Relaxed structures from a DFT study of interstitial Na at the Si core of the basal 30° Shockley partial in SiC (P63mc)

They can include metastable forms and reference structures, such as a clean host or a free molecule. Learned potentials proposed many of the starting structures, and made any amorphous part.

The defect in the perfect supercell (C448NaSi448, charge +1), relaxed in r2SCAN:
897
Lattice="18.6574 -20.1532 -1.5388 18.6574 20.1532 1.5388 0 0 12.3107" pbc="T T T"
Si 17.758 -17.619 0.009
C 17.766 -15.732 0.002
Si 15.987 -15.11 0.001
Si 21.324 -15.109 0.001
C 15.991 -13.225 0
C 21.323 -13.225 0
Si 14.213 -12.594 0
Si 19.546 -12.592 0
Si 24.878 -12.593 0.001
C 14.215 -10.701 0
C 19.546 -10.7 0
C 24.877 -10.7 0
Si 10.663 -10.079 0
Si 15.992 -10.076 0
Si 21.323 -10.075 0
Si 26.653 -10.077 0
C 10.664 -8.191 0
C 15.993 -8.189 0
C 21.323 -8.188 0
C 26.652 -8.189 0
Si 7.118 -7.571 0
Si 12.442 -7.559 0
Si 17.77 -7.557 0
Si 23.099 -7.557 0
Si 28.428 -7.559 0
C 7.128 -5.679 0
C 12.443 -5.664 0
C 17.77 -5.663 0
C 23.099 -5.663 0
C 28.428 -5.664 0
Si 5.36 -5.08 0
Si 10.669 -5.042 0
Si 15.995 -5.039 0
Si 21.323 -5.039 0
Si 26.65 -5.04 0
Si 31.978 -5.042 0
C 5.426 -3.192 0
C 10.671 -3.153 0
C 15.995 -3.151 0
C 21.323 -3.151 0
C 26.651 -3.151 0
C 31.979 -3.151 0
Si 3.725 -2.601 0
Si 8.901 -2.52 0
Si 14.22 -2.52 0
Si 19.547 -2.52 0
Si 24.874 -2.52 0
Si 30.199 -2.52 0
Na 1.779 -1.595 0
C 3.62 -0.61 0
C 8.893 -0.625 0
C 14.218 -0.625 0
C 19.546 -0.625 0
C 24.875 -0.625 0
C 30.202 -0.625 0
C 35.508 -0.623 0
Si 10.671 0 0
Si 15.995 -0.002 0
Si 21.323 -0.001 0
Si 26.65 -0.001 0
Si 31.974 0 0
C 18.65 -18.253 1.547
Si 20.429 -17.619 1.549
C 15.101 -15.737 1.54
C 20.432 -15.732 1.541
Si 18.654 -15.107 1.541
C 13.326 -13.227 1.539
C 18.657 -13.223 1.539
C 23.989 -13.225 1.539
Si 16.879 -12.592 1.539
Si 22.212 -12.593 1.539
C 11.55 -10.702 1.539
C 16.88 -10.7 1.539
C 22.211 -10.7 1.539
Si 13.327 -10.077 1.539
Si 18.657 -10.075 1.539
Si 23.988 -10.076 1.539
C 8 -8.194 1.541
C 13.328 -8.189 1.539
C 18.658 -8.188 1.539
C 23.988 -8.188 1.539
C 29.317 -8.19 1.539
Si 9.778 -7.562 1.54
Si 15.105 -7.558 1.539
Si 20.435 -7.557 1.539
Si 25.764 -7.558 1.539
C 9.781 -5.666 1.54
C 15.106 -5.663 1.539
C 20.435 -5.663 1.539
C 25.764 -5.663 1.539
C 31.092 -5.664 1.539
Si 8.009 -5.046 1.542
Si 13.331 -5.04 1.539
Si 18.659 -5.039 1.539
Si 23.987 -5.039 1.539
Si 29.314 -5.04 1.539
C 8.019 -3.155 1.544
C 13.332 -3.151 1.539
C 18.659 -3.151 1.539
C 23.987 -3.151 1.539
C 29.314 -3.151 1.539
Si 11.559 -2.52 1.54
Si 16.883 -2.52 1.539
Si 22.21 -2.52 1.539
Si 27.537 -2.52 1.539
Si 32.859 -2.52 1.54
C 6.236 -0.626 1.543
C 11.555 -0.625 1.539
C 16.882 -0.625 1.539
C 22.21 -0.625 1.539
C 27.538 -0.625 1.539
C 32.861 -0.625 1.541
Si 8.014 0.002 1.542
Si 13.333 -0.001 1.539
Si 18.659 -0.002 1.539
Si 23.986 -0.001 1.539
Si 29.312 -0.001 1.539
Si 34.629 0.003 1.547
C 2.669 1.91 1.545
C 8.002 1.889 1.54
C 13.329 1.887 1.539
C 18.658 1.887 1.539
C 23.987 1.888 1.539
C 29.316 1.888 1.539
C 34.645 1.89 1.541
Si 4.456 2.533 1.541
Si 9.78 2.521 1.54
Si 15.107 2.518 1.539
Si 20.435 2.518 1.539
Si 25.763 2.519 1.539
Si 31.09 2.52 1.539
C 4.445 4.42 1.539
C 9.776 4.414 1.539
C 15.105 4.413 1.539
C 20.435 4.413 1.539
C 25.764 4.413 1.539
C 31.094 4.414 1.539
Si 8.001 5.041 1.54
Si 13.329 5.037 1.539
Si 18.658 5.035 1.539
Si 23.987 5.036 1.539
Si 29.316 5.037 1.539
C 7.997 6.928 1.539
C 13.327 6.925 1.539
C 18.658 6.925 1.539
C 23.988 6.925 1.539
C 29.318 6.926 1.539
Si 11.55 7.557 1.539
Si 16.88 7.554 1.539
Si 22.211 7.554 1.539
Si 27.541 7.555 1.539
C 16.88 9.45 1.539
C 11.549 9.451 1.539
C 22.212 9.451 1.539
C 27.543 9.45 1.539
Si 13.325 10.073 1.539
Si 18.657 10.07 1.539
Si 23.99 10.071 1.539
C 13.325 11.963 1.539
C 18.657 11.962 1.539
C 23.992 11.962 1.539
Si 15.1 12.591 1.539
Si 20.434 12.589 1.539
C 15.101 14.489 1.539
C 20.433 14.489 1.539
Si 18.651 15.1 1.539
C 18.648 16.999 1.539
Si 16.863 17.632 1.539
Si 6.259 -2.52 1.557
C 0.855 -0.61 1.593
Si 2.701 0.051 1.599
Si 17.76 -17.623 3.083
C 17.765 -15.733 3.08
Si 15.987 -15.11 3.079
Si 21.324 -15.109 3.079
C 15.991 -13.224 3.078
C 21.323 -13.224 3.078
Si 14.213 -12.594 3.078
Si 19.546 -12.591 3.078
Si 24.878 -12.594 3.078
C 14.215 -10.701 3.078
C 19.546 -10.699 3.078
C 24.876 -10.701 3.078
Si 10.663 -10.079 3.078
Si 15.992 -10.076 3.078
Si 21.323 -10.075 3.078
Si 26.653 -10.077 3.078
C 10.664 -8.19 3.079
C 15.993 -8.188 3.078
C 21.323 -8.188 3.078
C 26.652 -8.189 3.078
Si 7.111 -7.562 3.078
Si 12.442 -7.559 3.078
Si 17.77 -7.557 3.078
Si 23.099 -7.557 3.078
Si 28.428 -7.559 3.078
C 7.112 -5.665 3.078
C 12.443 -5.664 3.078
C 17.771 -5.663 3.078
C 23.099 -5.663 3.078
C 28.427 -5.664 3.077
Si 5.337 -5.044 3.079
Si 10.669 -5.041 3.079
Si 15.995 -5.039 3.078
Si 21.323 -5.039 3.078
Si 26.65 -5.04 3.077
Si 31.976 -5.042 3.078
C 5.339 -3.15 3.077
C 10.671 -3.152 3.08
C 15.995 -3.151 3.078
C 21.323 -3.151 3.078
C 26.65 -3.151 3.077
C 31.976 -3.152 3.078
Si 3.563 -2.521 3.087
Si 8.901 -2.52 3.083
Si 14.22 -2.52 3.078
Si 19.547 -2.52 3.078
Si 24.873 -2.52 3.078
Si 30.198 -2.52 3.078
C 3.569 -0.623 3.099
C 8.894 -0.625 3.08
C 14.219 -0.625 3.078
C 19.547 -0.625 3.078
C 24.874 -0.625 3.078
C 30.2 -0.625 3.079
C 35.524 -0.626 3.086
Si 5.349 0.003 3.085
Si 10.671 0 3.079
Si 15.996 -0.002 3.078
Si 21.323 -0.001 3.078
Si 26.649 -0.001 3.078
Si 31.972 0 3.08
Si 37.291 0.02 3.107
C 5.335 1.889 3.078
C 10.666 1.888 3.078
C 15.994 1.887 3.078
C 21.323 1.887 3.078
C 26.651 1.888 3.078
C 31.979 1.888 3.078
Si 7.115 2.523 3.079
Si 12.443 2.519 3.078
Si 17.771 2.518 3.078
Si 23.099 2.518 3.078
Si 28.427 2.519 3.078
Si 33.753 2.523 3.08
C 7.11 4.415 3.078
C 12.44 4.413 3.078
C 17.77 4.413 3.078
C 23.1 4.413 3.078
C 28.429 4.414 3.078
Si 5.334 5.043 3.079
Si 10.664 5.038 3.078
Si 15.993 5.036 3.078
Si 21.323 5.035 3.078
Si 26.652 5.037 3.078
Si 31.98 5.039 3.078
C 10.662 6.926 3.078
C 15.992 6.925 3.078
C 21.323 6.925 3.078
C 26.653 6.925 3.078
Si 8.886 7.559 3.078
Si 14.215 7.555 3.078
Si 19.546 7.553 3.078
Si 24.877 7.555 3.078
Si 30.206 7.557 3.078
C 19.546 9.45 3.078
C 8.884 9.452 3.078
C 14.214 9.45 3.078
C 24.877 9.45 3.078
Si 10.66 10.075 3.078
Si 15.99 10.071 3.078
Si 21.323 10.07 3.078
Si 26.656 10.071 3.079
C 15.99 11.961 3.078
C 21.323 11.963 3.078
Si 12.435 12.593 3.078
Si 17.765 12.585 3.078
Si 23.102 12.587 3.079
C 17.764 14.485 3.081
C 23.105 14.486 3.077
Si 15.984 15.108 3.08
Si 21.325 15.1 3.081
C 15.985 17.002 3.082
C 21.326 16.999 3.083
Si 19.459 17.552 3.22
C 18.653 -18.262 4.617
Si 20.431 -17.627 4.617
C 15.1 -15.737 4.617
C 20.432 -15.736 4.617
Si 18.655 -15.108 4.617
C 13.326 -13.226 4.617
C 18.657 -13.223 4.617
C 23.989 -13.226 4.616
Si 16.879 -12.592 4.617
Si 22.212 -12.592 4.616
C 11.55 -10.702 4.617
C 16.881 -10.7 4.617
C 22.211 -10.7 4.617
Si 13.327 -10.077 4.617
Si 18.657 -10.075 4.617
Si 23.988 -10.076 4.617
C 7.998 -8.19 4.617
C 13.328 -8.189 4.617
C 18.658 -8.188 4.617
C 23.988 -8.188 4.617
C 29.316 -8.19 4.617
Si 9.776 -7.56 4.617
Si 15.106 -7.558 4.617
Si 20.435 -7.557 4.617
Si 25.764 -7.557 4.617
C 9.776 -5.664 4.617
C 15.106 -5.663 4.617
C 20.435 -5.663 4.617
C 25.764 -5.663 4.617
C 31.09 -5.665 4.616
Si 8.002 -5.041 4.618
Si 13.331 -5.04 4.617
Si 18.659 -5.039 4.617
Si 23.987 -5.039 4.617
Si 29.313 -5.041 4.616
C 8.002 -3.151 4.617
C 13.332 -3.151 4.617
C 18.659 -3.151 4.617
C 23.987 -3.151 4.616
C 29.312 -3.152 4.616
Si 6.229 -2.519 4.62
Si 11.559 -2.52 4.618
Si 16.884 -2.52 4.617
Si 22.21 -2.52 4.617
Si 27.535 -2.52 4.616
Si 32.853 -2.521 4.621
C 0.884 -0.626 4.624
C 6.229 -0.625 4.62
C 11.556 -0.625 4.617
C 16.883 -0.625 4.617
C 22.21 -0.625 4.617
C 27.537 -0.625 4.617
C 32.862 -0.625 4.619
Si 2.665 0.004 4.628
Si 8.007 0 4.619
Si 13.333 -0.001 4.617
Si 18.659 -0.002 4.617
Si 23.986 -0.001 4.617
Si 29.311 0 4.617
Si 34.633 0.003 4.622
C 2.664 1.89 4.618
C 8 1.888 4.617
C 13.33 1.887 4.617
C 18.658 1.887 4.617
C 23.987 1.888 4.617
C 29.315 1.888 4.617
C 34.644 1.89 4.618
Si 4.445 2.523 4.618
Si 9.779 2.52 4.617
Si 15.107 2.518 4.617
Si 20.435 2.518 4.617
Si 25.763 2.518 4.617
Si 31.089 2.521 4.617
C 4.442 4.415 4.616
C 9.775 4.414 4.617
C 15.105 4.413 4.617
C 20.435 4.413 4.617
C 25.764 4.413 4.617
C 31.093 4.414 4.617
Si 7.999 5.039 4.617
Si 13.329 5.036 4.617
Si 18.658 5.035 4.617
Si 23.987 5.036 4.617
Si 29.316 5.038 4.617
C 7.997 6.926 4.617
C 13.327 6.925 4.617
C 18.658 6.924 4.616
C 23.988 6.925 4.617
C 29.318 6.926 4.617
Si 11.55 7.556 4.617
Si 16.88 7.553 4.617
Si 22.211 7.554 4.617
Si 27.541 7.555 4.617
C 16.88 9.449 4.617
C 27.543 9.45 4.618
C 11.549 9.451 4.617
C 22.212 9.45 4.617
Si 13.325 10.073 4.617
Si 18.657 10.069 4.617
Si 23.989 10.072 4.617
C 13.324 11.962 4.617
C 18.655 11.96 4.618
C 23.99 11.963 4.617
Si 15.099 12.59 4.617
Si 20.434 12.586 4.618
C 15.098 14.487 4.617
C 20.43 14.485 4.62
Si 18.642 15.071 4.636
Si 16.841 17.632 4.635
C 18.607 16.959 4.691
Si 17.76 -17.623 6.15
C 17.765 -15.733 6.153
Si 15.987 -15.11 6.155
Si 21.324 -15.109 6.154
C 15.991 -13.225 6.155
C 21.323 -13.224 6.155
Si 14.213 -12.594 6.155
Si 19.546 -12.591 6.155
Si 24.878 -12.594 6.155
C 14.215 -10.701 6.155
C 19.546 -10.699 6.155
C 24.876 -10.701 6.155
Si 10.662 -10.079 6.156
Si 15.992 -10.076 6.155
Si 21.323 -10.075 6.155
Si 26.653 -10.077 6.155
C 10.663 -8.19 6.155
C 15.993 -8.188 6.155
C 21.323 -8.188 6.155
C 26.652 -8.189 6.155
Si 7.11 -7.56 6.155
Si 12.441 -7.558 6.155
Si 17.77 -7.557 6.155
Si 23.099 -7.557 6.155
Si 28.428 -7.559 6.155
C 7.109 -5.663 6.155
C 12.441 -5.664 6.155
C 17.771 -5.663 6.155
C 23.1 -5.663 6.155
C 28.427 -5.664 6.155
Si 5.334 -5.042 6.155
Si 10.667 -5.04 6.155
Si 15.995 -5.039 6.155
Si 21.323 -5.039 6.155
Si 26.65 -5.04 6.155
Si 31.973 -5.043 6.155
C 5.333 -3.151 6.155
C 10.667 -3.151 6.155
C 15.996 -3.151 6.155
C 21.323 -3.151 6.155
C 26.65 -3.151 6.155
C 31.969 -3.153 6.155
Si 3.558 -2.519 6.155
Si 8.894 -2.52 6.155
Si 14.221 -2.52 6.156
Si 19.547 -2.52 6.155
Si 24.873 -2.52 6.155
Si 30.194 -2.52 6.155
C 3.557 -0.625 6.155
C 8.892 -0.625 6.155
C 14.219 -0.625 6.155
C 19.547 -0.625 6.155
C 24.874 -0.625 6.155
C 30.199 -0.625 6.155
C 35.53 -0.625 6.155
Si 5.338 0.002 6.155
Si 10.67 -0.001 6.155
Si 15.996 -0.001 6.155
Si 21.323 -0.001 6.155
Si 26.649 -0.001 6.155
Si 31.971 0.001 6.155
Si 37.305 0.005 6.155
C 5.332 1.888 6.155
C 10.665 1.887 6.155
C 15.994 1.887 6.155
C 21.323 1.887 6.155
C 26.651 1.888 6.155
C 31.978 1.889 6.155
Si 7.112 2.521 6.155
Si 12.443 2.519 6.155
Si 17.771 2.518 6.155
Si 23.099 2.518 6.155
Si 28.426 2.519 6.155
Si 33.752 2.523 6.155
C 7.109 4.414 6.155
C 12.44 4.413 6.155
C 17.77 4.413 6.155
C 23.1 4.413 6.155
C 28.429 4.414 6.155
Si 5.333 5.04 6.155
Si 10.664 5.038 6.155
Si 15.993 5.035 6.155
Si 21.323 5.035 6.155
Si 26.652 5.037 6.156
Si 31.98 5.04 6.156
C 10.662 6.926 6.155
C 15.992 6.924 6.155
C 21.323 6.925 6.155
C 26.653 6.925 6.156
Si 8.886 7.558 6.155
Si 14.215 7.554 6.155
Si 19.546 7.553 6.155
Si 24.876 7.555 6.155
Si 30.206 7.557 6.156
C 14.213 9.449 6.155
C 19.546 9.448 6.155
C 8.884 9.451 6.155
C 24.877 9.451 6.156
Si 10.66 10.075 6.155
Si 15.989 10.068 6.156
Si 21.323 10.07 6.156
Si 26.655 10.073 6.156
C 15.987 11.957 6.156
C 21.323 11.962 6.156
Si 12.434 12.592 6.155
Si 17.762 12.578 6.16
Si 23.101 12.591 6.156
C 17.756 14.471 6.166
C 23.099 14.49 6.155
Si 15.979 15.104 6.159
Si 21.322 15.108 6.158
C 15.971 16.996 6.165
C 21.319 17.002 6.157
Si 19.542 17.632 6.183
C 18.65 -18.253 7.687
Si 20.429 -17.619 7.684
C 15.101 -15.737 7.694
C 20.432 -15.732 7.692
Si 18.654 -15.107 7.692
C 13.326 -13.226 7.694
C 18.657 -13.223 7.694
C 23.989 -13.225 7.694
Si 16.879 -12.592 7.694
Si 22.212 -12.592 7.694
C 11.55 -10.702 7.694
C 16.881 -10.7 7.694
C 22.211 -10.7 7.694
Si 13.327 -10.077 7.694
Si 18.657 -10.075 7.694
Si 23.988 -10.076 7.694
C 7.998 -8.19 7.694
C 13.328 -8.189 7.694
C 18.658 -8.188 7.694
C 23.988 -8.188 7.694
C 29.316 -8.19 7.694
Si 9.776 -7.56 7.694
Si 15.106 -7.558 7.694
Si 20.435 -7.557 7.694
Si 25.764 -7.558 7.694
C 9.776 -5.664 7.694
C 15.106 -5.663 7.694
C 20.435 -5.663 7.694
C 25.764 -5.663 7.694
C 31.09 -5.665 7.695
Si 8.002 -5.041 7.693
Si 13.331 -5.04 7.694
Si 18.659 -5.039 7.694
Si 23.987 -5.039 7.694
Si 29.313 -5.041 7.695
C 8.002 -3.151 7.693
C 13.332 -3.151 7.694
C 18.659 -3.151 7.694
C 23.987 -3.151 7.694
C 29.312 -3.152 7.695
Si 6.229 -2.519 7.691
Si 11.559 -2.52 7.693
Si 16.884 -2.52 7.694
Si 22.21 -2.52 7.694
Si 27.535 -2.52 7.695
Si 32.853 -2.521 7.69
C 0.884 -0.626 7.687
C 6.229 -0.625 7.691
C 11.556 -0.625 7.694
C 16.883 -0.625 7.694
C 22.21 -0.625 7.694
C 27.537 -0.625 7.694
C 32.862 -0.625 7.692
Si 2.665 0.004 7.683
Si 8.007 0 7.692
Si 13.333 -0.001 7.694
Si 18.659 -0.002 7.694
Si 23.986 -0.001 7.694
Si 29.311 0 7.694
Si 34.633 0.003 7.689
C 2.664 1.89 7.693
C 8 1.888 7.694
C 13.33 1.887 7.694
C 18.658 1.887 7.694
C 23.987 1.887 7.694
C 29.315 1.888 7.694
C 34.644 1.89 7.693
Si 4.445 2.523 7.693
Si 9.779 2.52 7.694
Si 15.107 2.518 7.694
Si 20.435 2.518 7.694
Si 25.763 2.518 7.694
Si 31.089 2.521 7.694
C 4.442 4.415 7.694
C 9.775 4.414 7.694
C 15.105 4.413 7.694
C 20.435 4.413 7.694
C 25.764 4.413 7.694
C 31.093 4.414 7.694
Si 7.999 5.039 7.694
Si 13.329 5.036 7.694
Si 18.658 5.035 7.694
Si 23.987 5.036 7.694
Si 29.316 5.038 7.694
C 7.997 6.926 7.694
C 13.327 6.924 7.694
C 18.658 6.924 7.694
C 23.988 6.925 7.694
C 29.318 6.926 7.694
Si 11.55 7.556 7.694
Si 16.88 7.553 7.694
Si 22.212 7.554 7.694
Si 27.541 7.556 7.694
C 16.88 9.448 7.694
C 11.548 9.45 7.694
C 22.212 9.45 7.694
C 27.542 9.451 7.694
Si 13.324 10.072 7.694
Si 18.657 10.066 7.694
Si 23.989 10.073 7.694
C 13.322 11.961 7.694
C 18.657 11.954 7.694
C 23.989 11.964 7.694
Si 15.097 12.587 7.694
Si 20.433 12.588 7.694
C 15.093 14.483 7.694
C 20.43 14.487 7.694
Si 18.651 15.1 7.694
C 18.645 16.994 7.694
Si 16.865 17.633 7.694
Si 17.758 -17.619 9.225
C 17.766 -15.732 9.231
Si 15.987 -15.11 9.233
Si 21.324 -15.109 9.232
C 15.991 -13.225 9.233
C 21.323 -13.225 9.233
Si 14.213 -12.594 9.233
Si 19.546 -12.592 9.233
Si 24.878 -12.593 9.233
C 14.215 -10.701 9.233
C 19.546 -10.7 9.233
C 24.876 -10.7 9.233
Si 10.663 -10.079 9.233
Si 15.992 -10.076 9.233
Si 21.323 -10.075 9.233
Si 26.653 -10.077 9.233
C 10.664 -8.19 9.232
C 15.993 -8.189 9.233
C 21.323 -8.188 9.233
C 26.652 -8.189 9.233
Si 7.111 -7.562 9.233
Si 12.442 -7.559 9.233
Si 17.77 -7.557 9.233
Si 23.099 -7.557 9.233
Si 28.428 -7.559 9.233
C 7.112 -5.665 9.233
C 12.443 -5.664 9.232
C 17.771 -5.663 9.233
C 23.099 -5.663 9.233
C 28.428 -5.664 9.234
Si 5.338 -5.044 9.231
Si 10.669 -5.041 9.232
Si 15.995 -5.039 9.233
Si 21.323 -5.039 9.233
Si 26.65 -5.04 9.233
Si 31.976 -5.042 9.233
C 5.339 -3.15 9.233
C 10.671 -3.152 9.231
C 15.995 -3.151 9.233
C 21.323 -3.151 9.233
C 26.65 -3.151 9.234
C 31.976 -3.152 9.232
Si 3.563 -2.521 9.224
Si 8.901 -2.52 9.228
Si 14.22 -2.52 9.233
Si 19.547 -2.52 9.233
Si 24.873 -2.52 9.233
Si 30.198 -2.52 9.233
C 3.569 -0.623 9.212
C 8.894 -0.625 9.23
C 14.219 -0.625 9.233
C 19.546 -0.625 9.233
C 24.874 -0.625 9.233
C 30.2 -0.625 9.232
C 35.524 -0.626 9.225
Si 5.349 0.003 9.226
Si 10.671 0 9.232
Si 15.995 -0.002 9.233
Si 21.323 -0.001 9.233
Si 26.649 -0.001 9.233
Si 31.972 0 9.231
Si 37.291 0.02 9.203
C 5.335 1.89 9.232
C 10.666 1.888 9.232
C 15.994 1.887 9.233
C 21.323 1.887 9.233
C 26.651 1.888 9.233
C 31.98 1.888 9.232
Si 7.115 2.523 9.232
Si 12.443 2.519 9.233
Si 17.771 2.518 9.233
Si 23.099 2.518 9.233
Si 28.426 2.519 9.233
Si 33.753 2.523 9.231
C 7.11 4.415 9.233
C 12.44 4.413 9.233
C 17.77 4.413 9.233
C 23.1 4.413 9.233
C 28.429 4.413 9.233
Si 5.334 5.043 9.231
Si 10.664 5.038 9.233
Si 15.993 5.035 9.233
Si 21.323 5.035 9.233
Si 26.652 5.037 9.233
Si 31.98 5.039 9.233
C 10.662 6.926 9.233
C 15.992 6.924 9.233
C 21.323 6.925 9.233
C 26.653 6.925 9.233
Si 8.886 7.558 9.233
Si 14.215 7.554 9.233
Si 19.546 7.553 9.233
Si 24.877 7.555 9.233
Si 30.206 7.557 9.233
C 14.213 9.449 9.233
C 19.546 9.448 9.233
C 8.884 9.452 9.233
C 24.877 9.451 9.233
Si 10.66 10.075 9.233
Si 15.989 10.068 9.233
Si 21.323 10.07 9.233
Si 26.655 10.073 9.233
C 15.987 11.957 9.233
C 21.323 11.962 9.232
Si 12.434 12.592 9.233
Si 17.762 12.578 9.229
Si 23.101 12.592 9.233
C 17.756 14.471 9.223
C 23.099 14.49 9.233
Si 15.979 15.104 9.229
Si 21.322 15.108 9.231
C 15.971 16.996 9.224
C 21.319 17.002 9.231
Si 19.542 17.632 9.205
C 0.856 -0.61 10.718
Si 2.701 0.051 10.712
C 18.607 16.96 10.698
C 18.649 -18.244 10.772
Si 20.433 -17.623 10.772
C 15.102 -15.738 10.772
C 20.434 -15.736 10.772
Si 18.655 -15.109 10.772
C 13.326 -13.227 10.772
C 18.657 -13.225 10.772
C 23.989 -13.224 10.772
Si 16.879 -12.593 10.772
Si 22.212 -12.592 10.772
C 11.55 -10.702 10.772
C 16.881 -10.7 10.772
C 22.211 -10.7 10.772
Si 13.327 -10.077 10.772
Si 18.657 -10.075 10.772
Si 23.988 -10.076 10.772
C 8 -8.194 10.77
C 13.328 -8.189 10.772
C 18.658 -8.188 10.772
C 23.988 -8.189 10.772
C 29.317 -8.19 10.772
Si 9.778 -7.562 10.771
Si 15.105 -7.558 10.772
Si 20.435 -7.557 10.772
Si 25.764 -7.558 10.772
C 9.781 -5.666 10.771
C 15.106 -5.663 10.772
C 20.435 -5.663 10.772
C 25.764 -5.663 10.772
C 31.092 -5.664 10.772
Si 8.009 -5.046 10.769
Si 13.331 -5.04 10.772
Si 18.659 -5.039 10.772
Si 23.987 -5.039 10.772
Si 29.314 -5.04 10.772
C 8.019 -3.155 10.767
C 13.332 -3.151 10.772
C 18.659 -3.151 10.772
C 23.987 -3.151 10.772
C 29.314 -3.151 10.772
Si 6.26 -2.52 10.754
Si 11.559 -2.52 10.771
Si 16.883 -2.52 10.772
Si 22.21 -2.52 10.772
Si 27.537 -2.52 10.772
Si 32.86 -2.52 10.771
C 6.236 -0.626 10.768
C 11.555 -0.625 10.771
C 16.882 -0.625 10.772
C 22.21 -0.625 10.772
C 27.538 -0.625 10.772
C 32.861 -0.625 10.77
Si 8.014 0.002 10.769
Si 13.333 -0.001 10.772
Si 18.659 -0.002 10.772
Si 23.986 -0.001 10.772
Si 29.312 -0.001 10.772
Si 34.629 0.003 10.764
C 2.669 1.91 10.766
C 8.002 1.889 10.771
C 13.329 1.887 10.772
C 18.658 1.887 10.772
C 23.987 1.888 10.772
C 29.316 1.888 10.772
C 34.645 1.89 10.77
Si 4.456 2.534 10.77
Si 9.78 2.521 10.771
Si 15.107 2.518 10.772
Si 20.435 2.518 10.772
Si 25.763 2.518 10.772
Si 31.09 2.52 10.772
C 4.445 4.42 10.772
C 9.776 4.414 10.772
C 15.105 4.413 10.772
C 20.435 4.413 10.772
C 25.764 4.413 10.772
C 31.094 4.414 10.772
Si 8.001 5.041 10.771
Si 13.329 5.036 10.772
Si 18.658 5.035 10.772
Si 23.987 5.036 10.772
Si 29.316 5.037 10.772
C 7.997 6.928 10.771
C 13.327 6.925 10.772
C 18.658 6.924 10.772
C 23.988 6.925 10.772
C 29.318 6.926 10.772
Si 11.55 7.556 10.772
Si 16.88 7.553 10.772
Si 22.211 7.554 10.772
Si 27.541 7.555 10.771
C 16.88 9.449 10.772
C 27.543 9.45 10.771
C 11.549 9.451 10.772
C 22.212 9.45 10.772
Si 13.325 10.073 10.772
Si 18.657 10.069 10.772
Si 23.989 10.072 10.771
C 13.324 11.962 10.772
C 18.655 11.96 10.771
C 23.99 11.963 10.771
Si 15.099 12.59 10.772
Si 20.434 12.586 10.77
C 15.098 14.486 10.771
C 20.43 14.486 10.769
Si 18.642 15.071 10.753
Si 16.841 17.632 10.754
Si 19.46 17.552 12.168
Si 5.373 0.019 12.311
Si 37.242 0.05 12.311
C 5.343 1.9 12.311
C 10.665 1.888 12.311
C 15.994 1.887 12.311
C 21.323 1.888 12.311
C 26.651 1.888 12.311
C 31.981 1.888 12.311
Si 7.121 2.529 12.311
Si 12.443 2.519 12.311
Si 17.771 2.518 12.311
Si 23.099 2.518 12.311
Si 28.427 2.519 12.311
Si 33.754 2.522 12.311
C 7.112 4.419 12.311
C 12.44 4.413 12.311
C 17.77 4.413 12.311
C 23.099 4.413 12.311
C 28.429 4.413 12.311
Si 5.336 5.045 12.311
Si 10.665 5.038 12.311
Si 15.993 5.035 12.311
Si 21.323 5.035 12.311
Si 26.652 5.037 12.311
Si 31.981 5.039 12.311
C 10.662 6.926 12.311
C 15.992 6.925 12.311
C 21.323 6.925 12.311
C 26.653 6.925 12.311
Si 8.886 7.559 12.311
Si 14.215 7.555 12.311
Si 19.546 7.553 12.311
Si 24.877 7.555 12.31
Si 30.206 7.557 12.311
C 19.546 9.45 12.311
C 8.884 9.452 12.311
C 14.214 9.45 12.311
C 24.877 9.45 12.31
Si 10.66 10.075 12.311
Si 15.99 10.071 12.311
Si 21.323 10.07 12.311
Si 26.656 10.071 12.31
C 15.989 11.961 12.311
C 21.323 11.963 12.311
Si 12.435 12.593 12.311
Si 17.765 12.585 12.311
Si 23.102 12.587 12.31
C 17.764 14.485 12.308
C 23.105 14.486 12.311
Si 15.984 15.108 12.309
Si 21.325 15.101 12.308
C 15.985 17.002 12.307
C 21.326 16.999 12.305
